Relaxed crystal structures

Ti16N (P-3m1), no spin, relaxed in r2SCAN:
{"group": "P-3m1", "cell": {"a": 5.888, "c": 9.357}, "sites": [["N", "1a", 0, 0, 0], ["Ti", "6i", 0.1651, 0.8349, 0.1273], ["Ti", "6i", 0.167, 0.833, 0.6238], ["Ti", "2d", "1/3", "2/3", 0.8643], ["Ti", "2d", "1/3", "2/3", 0.3712]]}

Ti5Si (R32), relaxed in LDA:
{"group": "R32", "cell": {"a": 4.915, "c": 13.096}, "sites": [["Ti", "6c", 0, 0, 0.1508], ["Ti", "9d", 0.6043, 0, 0], ["Si", "3b", 0, 0, 0.5]]}
